Relaxed surfaces of V2O5 (Pmmn)

Miller indices refer to the conventional cell with roughly a = 11.5 Å, b = 3.6 Å, c = 4.5 Å. A slab's termination, or an adsorbate's site, needn't be the most stable one. Unless it was free, the lattice is the bulk crystal's, which may come from another functional.

A (001) slab with H added as an adsorbate (1 H, 40 O and 16 V atoms, net moment 1 μB), relaxed in r2SCAN+U with the first 20 atoms held:
57
Lattice="7.0977 0 0 0 11.5027 0 0 0 23.0754" pbc="T T F"
O 0.879 6.869 6
O 4.429 6.869 6
O 0.879 10.389 6
O 4.428 10.389 6
V 0.88 6.9 7.56
V 4.429 6.9 7.56
V 0.879 10.358 7.56
V 4.428 10.358 7.56
O 0.879 8.629 7.99
O 4.427 8.629 7.99
O 0.88 0.83 8.106
O 4.429 0.83 8.106
O 2.654 2.878 8.075
O 6.203 2.878 8.076
O 0.879 4.925 8.106
O 4.428 4.925 8.105
O 2.654 6.498 8.051
O 6.203 6.499 8.053
O 2.654 10.76 8.052
O 6.203 10.76 8.052
V 2.654 1.169 8.619
V 6.205 1.17 8.619
V 2.654 4.576 8.614
V 6.2 4.576 8.616
O 2.659 1.211 10.192
O 6.203 1.218 10.192
O 2.662 4.545 10.191
O 6.196 4.538 10.192
O 0.872 10.294 10.255
O 0.832 6.946 10.384
O 4.455 6.983 10.412
O 4.439 10.311 10.429
V 0.889 10.449 11.834
V 0.871 6.809 11.947
V 4.44 6.943 11.985
V 4.442 10.365 12.003
O 0.88 0.818 12.489
O 4.439 0.788 12.539
O 0.884 4.96 12.459
O 2.647 6.552 12.472
O 6.235 6.617 12.504
O 4.376 8.608 12.545
O 6.175 10.665 12.539
O 2.697 2.876 12.571
O 6.18 2.874 12.619
O 4.454 5.027 12.567
O 1.065 8.586 12.624
O 2.694 10.692 12.552
V 2.656 1.13 13.033
V 6.212 1.117 13.048
V 2.68 4.576 13.004
V 6.211 4.575 13.028
H 1.891 8.617 13.131
O 2.626 1.132 14.594
O 6.24 1.093 14.608
O 2.623 4.612 14.565
O 6.267 4.632 14.587

A (001) slab with H added as an adsorbate (1 H, 40 O and 16 V atoms, net moment 1 μB), relaxed in r2SCAN+U with the first 20 atoms held:
57
Lattice="7.0977 0 0 0 11.5027 0 0 0 23.0754" pbc="T T F"
O 0.879 6.869 6
O 4.429 6.869 6
O 0.879 10.389 6
O 4.428 10.389 6
V 0.88 6.9 7.56
V 4.429 6.9 7.56
V 0.879 10.358 7.56
V 4.428 10.358 7.56
O 0.879 8.629 7.99
O 4.427 8.629 7.99
O 0.88 0.83 8.106
O 4.429 0.83 8.106
O 2.654 2.878 8.075
O 6.203 2.878 8.076
O 0.879 4.925 8.106
O 4.428 4.925 8.105
O 2.654 6.498 8.051
O 6.203 6.499 8.053
O 2.654 10.76 8.052
O 6.203 10.76 8.052
V 2.655 1.171 8.618
V 6.204 1.169 8.619
V 2.653 4.579 8.616
V 6.202 4.579 8.616
O 2.655 1.216 10.191
O 6.204 1.212 10.192
O 2.653 4.539 10.194
O 6.202 4.543 10.197
O 0.952 6.966 10.286
O 4.357 6.967 10.286
O 0.874 10.284 10.351
O 4.434 10.283 10.351
V 0.837 6.893 11.857
V 4.473 6.894 11.858
V 0.873 10.305 11.928
V 4.435 10.305 11.928
O 6.204 6.595 12.346
O 0.882 0.736 12.531
O 4.429 0.736 12.532
O 6.203 2.862 12.548
O 0.929 4.993 12.464
O 4.379 4.993 12.463
O 0.865 8.634 12.459
O 4.446 8.636 12.46
O 2.654 10.655 12.473
O 6.204 10.67 12.466
O 2.655 2.813 12.621
O 2.655 6.745 12.714
V 6.202 4.578 12.902
V 2.656 1.05 13.047
V 6.206 1.11 13.004
V 2.654 4.5 13.017
H 2.652 7.38 13.447
O 6.202 4.66 14.461
O 2.655 1.013 14.608
O 6.206 1.107 14.565
O 2.654 4.566 14.581

A (001) slab with H added as an adsorbate (1 H, 40 O and 16 V atoms, net moment 1 μB), relaxed in r2SCAN+U with the first 20 atoms held:
57
Lattice="7.0977 0 0 0 11.5027 0 0 0 23.0754" pbc="T T F"
O 0.879 6.869 6
O 4.429 6.869 6
O 0.879 10.389 6
O 4.428 10.389 6
V 0.88 6.9 7.56
V 4.429 6.9 7.56
V 0.879 10.358 7.56
V 4.428 10.358 7.56
O 0.879 8.629 7.99
O 4.427 8.629 7.99
O 0.88 0.83 8.106
O 4.429 0.83 8.106
O 2.654 2.878 8.075
O 6.203 2.878 8.076
O 0.879 4.925 8.106
O 4.428 4.925 8.105
O 2.654 6.498 8.051
O 6.203 6.499 8.053
O 2.654 10.76 8.052
O 6.203 10.76 8.052
V 2.655 1.177 8.622
V 6.204 1.171 8.619
V 2.653 4.577 8.62
V 6.202 4.578 8.617
O 2.655 1.225 10.193
O 6.204 1.207 10.191
O 2.653 4.525 10.19
O 6.202 4.559 10.195
O 0.999 6.968 10.383
O 4.311 6.967 10.381
O 0.869 10.292 10.401
O 4.437 10.293 10.4
V 0.832 6.933 11.948
V 4.476 6.932 11.946
V 0.883 10.343 11.974
V 4.422 10.343 11.973
O 6.203 6.649 12.37
O 0.871 0.718 12.535
O 4.437 0.718 12.535
O 6.202 2.874 12.54
O 0.888 5.081 12.504
O 4.42 5.08 12.502
O 0.882 8.608 12.535
O 4.425 8.608 12.533
O 2.654 10.618 12.472
O 6.202 10.642 12.504
O 2.653 2.822 12.806
O 2.655 6.771 12.804
V 6.202 4.595 12.924
V 6.203 1.136 13.012
V 2.655 1.148 13.105
V 2.654 4.655 13.281
H 2.656 7.455 13.492
O 6.202 4.656 14.485
O 6.203 1.15 14.571
O 2.655 0.976 14.663
O 2.655 4.724 14.85

A (001) slab with H added as an adsorbate (1 H, 40 O and 16 V atoms, net moment 1 μB), relaxed in r2SCAN+U with the first 20 atoms held:
57
Lattice="7.0977 0 0 0 11.5027 0 0 0 23.0754" pbc="T T F"
O 0.879 6.869 6
O 4.429 6.869 6
O 0.879 10.389 6
O 4.428 10.389 6
V 0.88 6.9 7.56
V 4.429 6.9 7.56
V 0.879 10.358 7.56
V 4.428 10.358 7.56
O 0.879 8.629 7.99
O 4.427 8.629 7.99
O 0.88 0.83 8.106
O 4.429 0.83 8.106
O 2.654 2.878 8.075
O 6.203 2.878 8.076
O 0.879 4.925 8.106
O 4.428 4.925 8.105
O 2.654 6.498 8.051
O 6.203 6.499 8.053
O 2.654 10.76 8.052
O 6.203 10.76 8.052
V 2.655 1.172 8.618
V 6.204 1.172 8.616
V 2.653 4.582 8.613
V 6.202 4.579 8.619
O 2.655 1.208 10.191
O 6.204 1.204 10.187
O 6.202 4.541 10.192
O 2.652 4.561 10.19
O 0.879 6.966 10.392
O 4.427 6.967 10.392
O 0.919 10.259 10.403
O 4.391 10.258 10.403
V 0.878 6.919 11.967
V 4.429 6.918 11.967
V 0.884 10.314 11.976
V 4.425 10.313 11.977
O 2.654 2.956 12.418
O 0.841 0.714 12.452
O 4.471 0.713 12.452
O 6.203 2.862 12.538
O 0.893 4.98 12.536
O 4.412 4.98 12.53
O 2.653 6.532 12.466
O 6.202 6.533 12.466
O 0.889 8.591 12.53
O 4.42 8.59 12.531
O 6.205 10.594 12.486
O 2.655 10.624 12.565
V 2.652 4.52 12.901
V 2.657 1.077 13.034
V 6.205 1.104 12.969
V 6.199 4.558 12.994
O 6.207 1.094 14.534
O 2.659 1.413 14.589
O 2.656 4.305 14.613
O 6.195 4.56 14.558
H 2.655 3.378 14.941

A (001) slab with H added as an adsorbate (1 H, 40 O and 16 V atoms, net moment 1 μB), relaxed in r2SCAN+U with the first 20 atoms held:
57
Lattice="7.0977 0 0 0 11.5027 0 0 0 23.0754" pbc="T T F"
O 0.879 6.869 6
O 4.429 6.869 6
O 0.879 10.389 6
O 4.428 10.389 6
V 0.88 6.9 7.56
V 4.429 6.9 7.56
V 0.879 10.358 7.56
V 4.428 10.358 7.56
O 0.879 8.629 7.99
O 4.427 8.629 7.99
O 0.88 0.83 8.106
O 4.429 0.83 8.106
O 2.654 2.878 8.075
O 6.203 2.878 8.076
O 0.879 4.925 8.106
O 4.428 4.925 8.105
O 2.654 6.498 8.051
O 6.203 6.499 8.053
O 2.654 10.76 8.052
O 6.203 10.76 8.052
V 2.655 1.174 8.619
V 6.204 1.175 8.618
V 2.653 4.579 8.616
V 6.202 4.58 8.62
O 2.656 1.228 10.194
O 6.205 1.211 10.189
O 2.652 4.531 10.194
O 6.204 4.536 10.191
O 0.895 6.978 10.367
O 4.395 6.977 10.367
O 0.909 10.29 10.372
O 4.382 10.288 10.373
V 0.875 6.933 11.941
V 4.417 6.93 11.94
V 0.864 10.328 11.946
V 4.428 10.326 11.947
O 6.195 6.583 12.432
O 6.195 10.669 12.415
O 0.902 0.738 12.51
O 4.392 0.736 12.509
O 0.95 5.001 12.467
O 4.341 5.001 12.46
O 2.644 6.619 12.486
O 0.867 8.632 12.493
O 4.424 8.631 12.494
O 2.646 10.655 12.522
O 6.196 2.815 12.615
O 2.654 2.911 12.612
V 2.643 4.579 12.906
V 2.648 1.074 13.008
V 6.196 1.171 13.022
V 6.191 4.656 13.082
O 2.652 1.146 14.573
O 6.196 1.093 14.591
O 2.642 4.61 14.64
O 6.18 4.694 14.655
H 2.779 3.813 15.174

A (001) slab with H added as an adsorbate (1 H, 40 O and 16 V atoms, net moment 1 μB), relaxed in r2SCAN+U with the first 20 atoms held:
57
Lattice="7.0977 0 0 0 11.5027 0 0 0 23.0754" pbc="T T F"
O 0.879 6.869 6
O 4.429 6.869 6
O 0.879 10.389 6
O 4.428 10.389 6
V 0.88 6.9 7.56
V 4.429 6.9 7.56
V 0.879 10.358 7.56
V 4.428 10.358 7.56
O 0.879 8.629 7.99
O 4.427 8.629 7.99
O 0.88 0.83 8.106
O 4.429 0.83 8.106
O 2.654 2.878 8.075
O 6.203 2.878 8.076
O 0.879 4.925 8.106
O 4.428 4.925 8.105
O 2.654 6.498 8.051
O 6.203 6.499 8.053
O 2.654 10.76 8.052
O 6.203 10.76 8.052
V 2.655 1.172 8.618
V 6.204 1.172 8.618
V 2.653 4.58 8.619
V 6.202 4.58 8.616
O 2.655 1.208 10.19
O 6.204 1.204 10.19
O 2.654 4.546 10.195
O 6.201 4.545 10.189
O 0.901 6.988 10.376
O 4.408 6.987 10.379
O 0.884 10.284 10.397
O 4.423 10.283 10.399
V 0.872 6.928 11.949
V 4.438 6.927 11.952
V 0.885 10.327 11.971
V 4.422 10.326 11.973
O 0.86 4.997 12.441
O 4.447 4.999 12.448
O 6.204 6.602 12.449
O 0.873 0.737 12.518
O 4.436 0.734 12.522
O 2.656 2.856 12.528
O 6.201 2.853 12.517
O 2.654 6.557 12.511
O 0.898 8.619 12.516
O 4.41 8.619 12.52
O 2.653 10.677 12.489
O 6.203 10.657 12.489
V 6.203 4.58 12.932
V 6.204 1.138 13.001
V 2.654 1.186 12.986
V 2.652 4.638 12.971
O 6.208 4.597 14.499
O 6.207 1.161 14.566
O 2.652 1.262 14.563
O 2.646 4.447 14.691
H 2.652 3.567 15.105

A (001) slab with H added as an adsorbate (1 H, 40 O and 16 V atoms, net moment 1 μB), relaxed in r2SCAN+U with the first 20 atoms held:
57
Lattice="7.0977 0 0 0 11.5027 0 0 0 23.0754" pbc="T T F"
O 0.879 6.869 6
O 4.429 6.869 6
O 0.879 10.389 6
O 4.428 10.389 6
V 0.88 6.9 7.56
V 4.429 6.9 7.56
V 0.879 10.358 7.56
V 4.428 10.358 7.56
O 0.879 8.629 7.99
O 4.427 8.629 7.99
O 0.88 0.83 8.106
O 4.429 0.83 8.106
O 2.654 2.878 8.075
O 6.203 2.878 8.076
O 0.879 4.925 8.106
O 4.428 4.925 8.105
O 2.654 6.498 8.051
O 6.203 6.499 8.053
O 2.654 10.76 8.052
O 6.203 10.76 8.052
V 2.657 1.175 8.624
V 6.203 1.174 8.617
V 2.654 4.579 8.618
V 6.2 4.579 8.615
O 2.669 1.21 10.196
O 6.193 1.209 10.19
O 6.19 4.543 10.189
O 2.665 4.55 10.191
O 0.837 6.962 10.39
O 4.469 6.984 10.438
O 0.849 10.303 10.376
O 4.455 10.28 10.423
V 0.871 10.471 11.941
V 0.877 6.806 11.953
V 4.438 6.938 12.011
V 4.444 10.335 11.996
O 0.849 0.786 12.398
O 0.874 4.971 12.445
O 4.505 0.687 12.546
O 2.645 6.599 12.467
O 6.249 6.658 12.535
O 2.647 10.639 12.491
O 6.251 10.555 12.526
O 6.166 2.89 12.595
O 4.472 5.068 12.597
O 1.08 8.627 12.64
O 4.385 8.628 12.582
O 2.72 2.921 12.696
V 6.221 1.154 13.011
V 6.22 4.597 13.037
V 2.677 4.573 13.064
V 2.674 1.071 13.157
H 1.898 8.633 13.16
O 6.294 1.107 14.568
O 6.295 4.619 14.595
O 2.597 4.693 14.624
O 2.605 0.993 14.724

A (001) slab with H added as an adsorbate (1 H, 40 O and 16 V atoms, net moment 1 μB), relaxed in r2SCAN+U with the first 20 atoms held:
57
Lattice="7.0977 0 0 0 11.5027 0 0 0 23.0754" pbc="T T F"
O 0.879 6.869 6
O 4.429 6.869 6
O 0.879 10.389 6
O 4.428 10.389 6
V 0.88 6.9 7.56
V 4.429 6.9 7.56
V 0.879 10.358 7.56
V 4.428 10.358 7.56
O 0.879 8.629 7.99
O 4.427 8.629 7.99
O 0.88 0.83 8.106
O 4.429 0.83 8.106
O 2.654 2.878 8.075
O 6.203 2.878 8.076
O 0.879 4.925 8.106
O 4.428 4.925 8.105
O 2.654 6.498 8.051
O 6.203 6.499 8.053
O 2.654 10.76 8.052
O 6.203 10.76 8.052
V 2.655 1.172 8.617
V 6.204 1.173 8.618
V 2.653 4.58 8.619
V 6.202 4.58 8.615
O 2.655 1.204 10.19
O 6.204 1.206 10.19
O 6.202 4.544 10.189
O 2.653 4.552 10.195
O 0.904 6.989 10.392
O 4.404 6.989 10.393
O 0.883 10.283 10.408
O 4.422 10.281 10.409
V 0.873 6.93 11.965
V 4.436 6.93 11.965
V 0.884 10.329 11.982
V 4.421 10.327 11.983
O 0.87 0.738 12.527
O 4.437 0.737 12.527
O 2.652 2.853 12.483
O 6.203 2.854 12.535
O 0.857 4.998 12.451
O 4.45 4.998 12.451
O 2.654 6.554 12.525
O 6.203 6.606 12.464
O 0.904 8.622 12.531
O 4.402 8.622 12.533
O 2.653 10.685 12.499
O 6.202 10.656 12.499
V 6.202 4.584 12.945
V 6.203 1.139 13.014
V 2.654 1.198 12.977
V 2.653 4.628 12.965
O 6.203 4.605 14.511
O 6.202 1.155 14.578
O 2.655 1.315 14.552
O 2.653 4.382 14.675
H 2.654 3.484 15.052

A (001) slab with H added as an adsorbate (1 H, 40 O and 16 V atoms, net moment 1 μB), relaxed in r2SCAN+U with the first 20 atoms held:
57
Lattice="7.0977 0 0 0 11.5027 0 0 0 23.0754" pbc="T T F"
O 0.879 6.869 6
O 4.429 6.869 6
O 0.879 10.389 6
O 4.428 10.389 6
V 0.88 6.9 7.56
V 4.429 6.9 7.56
V 0.879 10.358 7.56
V 4.428 10.358 7.56
O 0.879 8.629 7.99
O 4.427 8.629 7.99
O 0.88 0.83 8.106
O 4.429 0.83 8.106
O 2.654 2.878 8.075
O 6.203 2.878 8.076
O 0.879 4.925 8.106
O 4.428 4.925 8.105
O 2.654 6.498 8.051
O 6.203 6.499 8.053
O 2.654 10.76 8.052
O 6.203 10.76 8.052
V 2.657 1.179 8.615
V 6.203 1.179 8.616
V 2.652 4.586 8.617
V 6.202 4.586 8.619
O 2.665 1.21 10.191
O 6.197 1.215 10.192
O 2.656 4.545 10.19
O 6.199 4.54 10.192
O 0.876 6.975 10.263
O 4.432 6.948 10.432
O 0.848 10.296 10.384
O 4.446 10.269 10.409
V 0.889 6.81 11.841
V 0.873 10.443 11.946
V 4.438 6.894 12.006
V 4.436 10.314 11.981
O 0.886 0.794 12.453
O 0.877 4.935 12.494
O 4.433 4.966 12.541
O 6.171 6.59 12.537
O 4.377 8.649 12.547
O 6.237 10.64 12.491
O 2.65 10.705 12.471
O 4.453 0.728 12.561
O 2.696 2.879 12.571
O 6.179 2.882 12.615
O 2.692 6.564 12.555
O 1.07 8.672 12.633
V 2.68 1.179 13.001
V 6.212 1.179 13.02
V 2.651 4.622 13.038
V 6.206 4.637 13.049
H 1.891 8.64 13.148
O 2.623 1.141 14.562
O 6.269 1.12 14.58
O 2.624 4.618 14.598
O 6.233 4.66 14.609

A (001) slab (40 O and 16 V atoms), relaxed in r2SCAN+U with the first 20 atoms held:
56
Lattice="7.0977 0 0 0 11.5027 0 0 0 23.0754" pbc="T T F"
O 0.879 6.869 6
O 4.429 6.869 6
O 0.879 10.389 6
O 4.428 10.389 6
V 0.88 6.9 7.56
V 4.429 6.9 7.56
V 0.879 10.358 7.56
V 4.428 10.358 7.56
O 0.879 8.629 7.99
O 4.427 8.629 7.99
O 0.88 0.83 8.106
O 4.429 0.83 8.106
O 2.654 2.878 8.075
O 6.203 2.878 8.076
O 0.879 4.925 8.106
O 4.428 4.925 8.105
O 2.654 6.498 8.051
O 6.203 6.499 8.053
O 2.654 10.76 8.052
O 6.203 10.76 8.052
V 2.655 1.175 8.618
V 6.204 1.175 8.618
V 2.653 4.58 8.618
V 6.202 4.581 8.618
O 2.655 1.215 10.191
O 6.204 1.215 10.191
O 2.653 4.54 10.191
O 6.202 4.541 10.191
O 0.882 6.965 10.388
O 4.428 6.965 10.388
O 0.88 10.293 10.389
O 4.428 10.293 10.39
V 0.881 6.925 11.961
V 4.429 6.925 11.961
V 0.879 10.332 11.963
V 4.428 10.332 11.963
O 0.88 0.747 12.529
O 4.429 0.747 12.529
O 0.879 5.008 12.527
O 4.428 5.008 12.527
O 2.654 6.58 12.475
O 6.203 6.581 12.473
O 0.882 8.629 12.502
O 4.427 8.629 12.502
O 2.654 10.677 12.476
O 6.203 10.677 12.476
O 2.654 2.878 12.589
O 6.203 2.877 12.591
V 2.655 1.149 13.02
V 6.204 1.148 13.021
V 2.653 4.607 13.02
V 6.202 4.607 13.02
O 2.655 1.118 14.58
O 6.204 1.117 14.581
O 2.653 4.638 14.58
O 6.202 4.639 14.58
